Relaxed point defects in Cd2BeMgS4 (Pmn21)

Each is one defect in a periodic cell, named by the atoms that it adds and removes. Nearby atoms may have rearranged, and its site needn't be the most stable one. Unless it was free, the lattice is the bulk crystal's, which may come from another functional.

Cl in place of one S atom (Be8Cd16ClMg8S31, charge +1), loosely relaxed in r2SCAN:
64
Lattice="7.8369 6.8259 -6.432 7.8369 -6.8259 -6.432 -7.8369 6.8259 -6.432" pbc="T T T"
S 7.83 5.699 -17.186
Cd 5.853 4.602 -16.07
Cd 9.813 4.6 -16.071
S 3.912 7.961 -13.972
S 1.806 4.678 -13.488
S 6.048 4.672 -13.533
S 9.634 4.7 -13.532
S 1.793 11.507 -13.529
Cd 1.931 2.204 -12.867
Cd 5.892 2.234 -12.854
Be 7.829 5.654 -12.875
Mg 3.945 5.793 -12.897
Cd 1.931 9.059 -12.852
Cd 9.776 2.267 -12.827
S 7.847 5.718 -10.76
S 7.846 -1.128 -10.749
S -0.027 5.721 -10.741
S 3.916 -0.798 -10.452
S 11.74 -0.8 -10.46
S 3.949 6.032 -10.445
S 2.112 2.129 -10.3
S 5.707 2.147 -10.317
S -2.141 2.151 -10.322
S 9.953 2.158 -10.304
S -2.132 8.978 -10.298
S 2.121 8.973 -10.311
Cd 2.018 4.576 -9.955
Mg -0.031 1.046 -9.684
Mg 7.834 1.062 -9.672
Be 3.927 1.165 -9.665
Be 11.744 1.18 -9.659
Mg -0.001 7.899 -9.669
Cd 5.844 -2.225 -9.635
Cd 9.826 -2.213 -9.598
Cd -2.014 4.595 -9.649
Cd 5.888 4.586 -9.645
Cd 9.816 4.61 -9.634
Be -3.917 7.996 -9.647
Be 3.904 8.01 -9.647
S 3.951 1.134 -7.54
S -3.914 7.949 -7.533
S 3.889 7.951 -7.529
S -0.04 0.81 -7.244
S 7.841 0.799 -7.241
S 0.018 7.637 -7.232
S 6.058 -2.152 -7.103
S -1.789 4.678 -7.103
Cl 1.828 4.668 -7.11
S 6.05 4.665 -7.106
Mg 3.943 -1.067 -6.47
Mg -3.93 5.777 -6.455
Cd 5.886 -4.594 -6.427
Be 7.833 -1.158 -6.439
Cd -1.966 2.233 -6.39
Cd 5.932 2.227 -6.393
Be 7.841 5.654 -6.437
Be -0.151 5.758 -6.38
Mg 4.004 5.814 -6.443
Cd 1.949 1.954 -6.326
S 3.904 -0.784 -4.035
S -2.136 2.153 -3.863
S 2.111 2.167 -3.864
Mg -0.021 1.051 -3.222
S -0.017 0.798 -0.794

Cl in place of one S atom (Be8Cd16ClMg8S31, charge -1), relaxed in r2SCAN:
64
Lattice="7.8369 6.8259 -6.432 7.8369 -6.8259 -6.432 -7.8369 6.8259 -6.432" pbc="T T T"
S 7.814 5.664 -17.216
Cd 9.799 4.594 -16.078
Cd 5.891 4.535 -16.028
Be 3.95 7.996 -16.013
S 11.82 1.264 -13.95
S 3.928 7.994 -13.898
S 7.668 0.979 -13.646
S 1.791 4.668 -13.601
S 1.809 11.496 -13.553
S 9.596 4.64 -13.536
S 5.97 4.721 -13.498
Cd 1.903 2.195 -13.025
Be 7.811 5.626 -12.862
Cd 9.738 2.194 -12.84
Cd 5.707 2.318 -12.828
Be 0.042 5.642 -12.822
Mg 3.848 5.803 -12.809
Cd 1.937 9.077 -12.795
S 0.136 5.612 -10.698
S 7.811 5.639 -10.746
S 7.714 -1.078 -10.595
S 2.174 1.87 -10.579
S 3.958 -0.939 -10.502
S 3.753 5.947 -10.356
S -2.112 8.939 -10.356
S 11.826 -0.797 -10.335
S 5.698 2.137 -10.306
S 9.975 2.109 -10.293
S -2.094 2.152 -10.269
S 2.117 8.953 -10.267
Cd 9.809 -2.266 -9.742
Mg 0.048 1.016 -9.678
Be 3.94 1.037 -9.733
Cd 5.756 4.615 -9.658
Cd 9.819 4.568 -9.662
Mg -0.002 7.808 -9.678
Mg 7.822 1.095 -9.581
Cd -1.914 4.63 -9.641
Be 3.917 7.934 -9.644
Cd 5.813 -2.351 -9.549
Cd 1.91 4.197 -9.282
S -3.946 7.916 -7.658
S 3.949 0.971 -7.623
S -0.003 0.722 -7.251
S 7.852 0.815 -7.157
Cd 1.914 2.533 -7.097
S 6.053 4.648 -7.112
S -1.715 4.725 -7.079
S 6.065 -2.143 -7.031
Cl 1.865 5.546 -6.555
Mg 3.881 -1.108 -6.451
Cd 5.81 2.185 -6.46
Be 7.852 5.638 -6.476
Mg -3.899 5.769 -6.506
Cd 6.002 -4.564 -6.37
Cd -1.844 2.246 -6.446
Mg 4.187 6.004 -6.324
Be -0.156 5.944 -6.245
S 2.144 2.178 -4.168
S 3.923 -0.839 -4.032
S -2.118 2.069 -3.915
Mg 0.082 1.055 -3.378
Be 3.871 1.191 -3.344
S -0.038 0.757 -0.919

Cl in place of one S atom (Be8Cd16ClMg8S31, atomic moments summing to 0.5 μB), relaxed in r2SCAN:
64
Lattice="7.8369 6.8259 -6.432 7.8369 -6.8259 -6.432 -7.8369 6.8259 -6.432" pbc="T T T"
S 7.837 5.587 -17.234
Cd 5.846 4.545 -16.062
Cd 9.829 4.545 -16.063
Be 3.989 8.009 -16.013
S 4.159 8.054 -13.892
S 7.836 0.873 -13.66
S 1.797 11.479 -13.558
S 5.999 4.558 -13.513
S 9.676 4.558 -13.513
S 1.809 4.751 -13.526
Cd 1.933 2.288 -12.902
Be 7.837 5.372 -12.906
Mg 3.961 5.841 -12.897
Cd 2.038 9.024 -12.885
Cd 5.847 2.137 -12.769
Cd 9.825 2.136 -12.77
S 7.838 -1.099 -10.763
S 7.838 5.721 -10.822
S 0.001 5.718 -10.749
S 3.935 6.026 -10.46
S 3.888 -0.785 -10.409
S 11.787 -0.786 -10.408
S -2.101 2.177 -10.345
S 2.102 2.177 -10.345
S -2.136 8.944 -10.329
S 2.137 8.944 -10.33
S 5.681 2.126 -10.233
S 9.994 2.126 -10.234
Mg 0 1.003 -9.962
Cd 5.864 4.603 -9.662
Cd 9.812 4.602 -9.662
Mg 0.001 7.893 -9.674
Cd 5.861 -2.199 -9.637
Cd 9.814 -2.2 -9.637
Mg 7.838 1.052 -9.639
Be 3.849 1.183 -9.581
Cd -1.983 4.626 -9.637
Cd 1.985 4.627 -9.636
Be -3.916 7.985 -9.642
Be 3.917 7.984 -9.643
Cl -0.001 0.338 -7.628
S 3.678 1.228 -7.46
S -3.947 7.937 -7.523
S 3.946 7.937 -7.524
S 7.837 0.853 -7.205
S 6.029 -2.076 -7.094
S 6.041 4.653 -7.126
S -1.81 4.81 -7.116
S 1.811 4.811 -7.115
Cd 5.901 -4.538 -6.47
Mg 3.877 -0.986 -6.465
Cd 5.799 2.198 -6.452
Be 7.837 5.61 -6.474
Be 0.001 5.743 -6.466
Be 7.838 -1.118 -6.432
Mg -3.963 5.782 -6.426
Mg 3.964 5.783 -6.425
Cd -1.577 2.394 -6.319
Cd 1.575 2.394 -6.321
S 3.904 -0.799 -4.028
S -2.134 2.165 -3.815
S 2.135 2.165 -3.817
Mg 0.001 1.071 -3.24
S -0.001 0.797 -0.786

Cl in place of one S atom (Be8Cd16ClMg8S31, charge +1), relaxed in HSE06:
64
Lattice="7.8369 6.8259 -6.432 7.8369 -6.8259 -6.432 -7.8369 6.8259 -6.432" pbc="T T T"
S 7.837 5.672 -17.18
Cd 5.84 4.575 -16.089
Cd 9.835 4.575 -16.089
S 3.943 7.937 -13.97
S 1.79 4.684 -13.515
S 6.052 4.68 -13.541
S 9.624 4.676 -13.543
S 1.792 11.496 -13.525
Mg 3.92 5.766 -12.874
Cd 1.921 9.038 -12.869
Cd 1.932 2.236 -12.85
Cd 5.901 2.219 -12.845
Cd 9.773 2.219 -12.845
Be 7.839 5.505 -12.836
S 7.837 -1.133 -10.759
S 0 5.709 -10.761
S 7.834 5.699 -10.767
S 3.917 -0.8 -10.455
S 11.758 -0.801 -10.456
S 3.934 6.027 -10.446
S -2.121 2.145 -10.297
S 2.12 2.145 -10.297
S 5.698 2.141 -10.307
S 9.978 2.141 -10.308
S -2.14 8.958 -10.328
S 2.141 8.959 -10.327
Mg -0.001 1.046 -9.791
Mg 7.838 1.049 -9.69
Be 3.911 1.161 -9.664
Be 11.764 1.16 -9.663
Cd -1.981 4.609 -9.665
Cd 1.982 4.61 -9.666
Mg 0.001 7.881 -9.678
Be 3.915 7.987 -9.652
Cd 5.858 -2.209 -9.618
Cd 9.816 -2.207 -9.616
Cd 5.856 4.587 -9.632
Cd 9.818 4.587 -9.634
S 3.897 1.109 -7.539
S -3.925 7.975 -7.541
S 3.924 7.976 -7.54
Cl -0.001 0.779 -7.266
S 7.837 0.79 -7.253
S 0 7.632 -7.236
S 6.046 -2.141 -7.084
S -1.787 4.717 -7.12
S 1.787 4.717 -7.12
S 6.047 4.671 -7.094
Mg -3.934 5.806 -6.467
Mg 3.935 5.806 -6.467
Cd 5.905 -4.59 -6.417
Be 7.837 -1.164 -6.439
Mg 3.916 -1.061 -6.441
Cd 5.917 2.212 -6.437
Be 7.838 5.642 -6.437
Be 0 5.679 -6.43
Cd -2.147 2.386 -6.342
Cd 2.148 2.386 -6.342
S 3.907 -0.799 -4.013
S -2.119 2.144 -3.866
S 2.119 2.147 -3.864
Mg 0.001 1.035 -3.223
Be 3.922 1.161 -3.22
S 0.001 0.788 -0.786

Cl in place of one S atom (Be8Cd16ClMg8S31, charge -1), relaxed in HSE06:
64
Lattice="7.8369 6.8259 -6.432 7.8369 -6.8259 -6.432 -7.8369 6.8259 -6.432" pbc="T T T"
S 7.837 5.569 -17.309
Cd 5.871 4.548 -16.049
Cd 9.803 4.548 -16.049
Be 4.014 8.015 -15.992
S 4.204 8.074 -13.885
S 7.837 0.883 -13.643
S 1.797 11.478 -13.583
S 5.978 4.491 -13.491
S 9.697 4.492 -13.491
S 1.805 4.779 -13.518
Be 7.837 5.321 -12.955
Cd 1.916 2.3 -12.942
Mg 3.98 5.862 -12.899
Cd 2.076 9.022 -12.885
Be 0 5.724 -12.85
Cd 5.835 2.09 -12.729
Cd 9.838 2.09 -12.729
S 7.838 5.716 -10.864
S 7.837 -1.089 -10.748
S 0.001 5.71 -10.737
S 3.923 6.041 -10.456
S 3.862 -0.775 -10.388
S 11.813 -0.775 -10.387
S -2.1 2.188 -10.373
S 2.1 2.188 -10.372
S -2.124 8.943 -10.317
S 2.125 8.944 -10.319
S 5.672 2.121 -10.199
S 10.003 2.122 -10.201
Mg 0 0.993 -10.027
Cd 5.865 4.622 -9.686
Cd 9.81 4.622 -9.686
Mg 0.001 7.884 -9.664
Cd 5.845 -2.191 -9.636
Cd 9.83 -2.191 -9.637
Mg 7.838 1.049 -9.606
Be 3.823 1.19 -9.56
Cd -1.984 4.627 -9.595
Cd 1.985 4.628 -9.594
Be -3.899 7.996 -9.613
Be 3.901 7.996 -9.614
Cl -0.001 0.081 -7.831
S 3.634 1.248 -7.453
S -3.951 7.929 -7.502
S 3.95 7.929 -7.503
S 7.837 0.869 -7.173
S 6.04 4.651 -7.152
S 6.032 -2.047 -7.086
S -1.828 4.861 -7.094
S 1.829 4.862 -7.093
Cd 5.92 -4.527 -6.511
Mg 3.858 -0.965 -6.466
Cd 5.761 2.197 -6.451
Be 7.837 5.608 -6.529
Be 0 5.754 -6.465
Mg -3.974 5.781 -6.41
Mg 3.975 5.782 -6.409
Cd -1.366 2.398 -6.278
Cd 1.368 2.398 -6.279
S 3.914 -0.785 -4.023
S -2.202 2.19 -3.767
S 2.204 2.19 -3.768
Mg 0.001 1.136 -3.377
S 0.001 0.796 -0.862

Cl in place of one S atom (Be8Cd16ClMg8S31, atomic moments summing to 0.5 μB), relaxed in HSE06:
64
Lattice="7.8369 6.8259 -6.432 7.8369 -6.8259 -6.432 -7.8369 6.8259 -6.432" pbc="T T T"
S 7.838 5.575 -17.235
Cd 5.844 4.543 -16.059
Cd 9.831 4.543 -16.059
Be 3.988 8.008 -16.025
S 4.143 8.047 -13.908
S 7.836 0.876 -13.657
S 1.791 11.486 -13.554
S 6.01 4.551 -13.509
S 9.664 4.551 -13.509
S 1.805 4.749 -13.522
Cd 1.935 2.287 -12.901
Be 7.837 5.381 -12.911
Mg 3.964 5.838 -12.899
Cd 2.036 9.027 -12.884
Cd 5.843 2.133 -12.769
Cd 9.83 2.133 -12.77
S 7.837 -1.104 -10.761
S 0 5.714 -10.761
S 7.838 5.706 -10.828
S 3.933 6.033 -10.459
S 3.884 -0.786 -10.406
S 11.79 -0.786 -10.406
S -2.105 2.179 -10.343
S 2.106 2.179 -10.342
S -2.141 8.942 -10.325
S 2.142 8.943 -10.326
S 5.682 2.125 -10.233
S 9.993 2.125 -10.234
Mg 0 0.997 -9.982
Cd 5.863 4.604 -9.661
Cd 9.813 4.605 -9.661
Mg 0.001 7.884 -9.68
Cd 5.853 -2.192 -9.63
Cd 9.821 -2.192 -9.63
Mg 7.837 1.044 -9.631
Be 3.85 1.181 -9.593
Cd -1.98 4.629 -9.642
Cd 1.98 4.629 -9.642
Be 3.92 7.988 -9.648
Cl 0 0.348 -7.626
S 3.695 1.221 -7.477
S -3.949 7.939 -7.533
S 3.949 7.939 -7.533
S 7.837 0.853 -7.198
S 6.032 -2.077 -7.089
S 6.046 4.66 -7.122
S -1.796 4.811 -7.111
S 1.796 4.812 -7.111
Cd 5.902 -4.539 -6.47
Mg 3.873 -0.987 -6.467
Cd 5.8 2.201 -6.451
Be 7.838 5.614 -6.471
Be 0 5.753 -6.459
Be 7.838 -1.117 -6.439
Mg -3.963 5.789 -6.424
Mg 3.964 5.788 -6.424
Cd -1.618 2.4 -6.308
Cd 1.62 2.4 -6.309
S 3.905 -0.794 -4.028
S -2.129 2.166 -3.804
S 2.13 2.166 -3.804
Mg 0.001 1.056 -3.241
Be 3.918 1.161 -3.216
S 0 0.796 -0.787
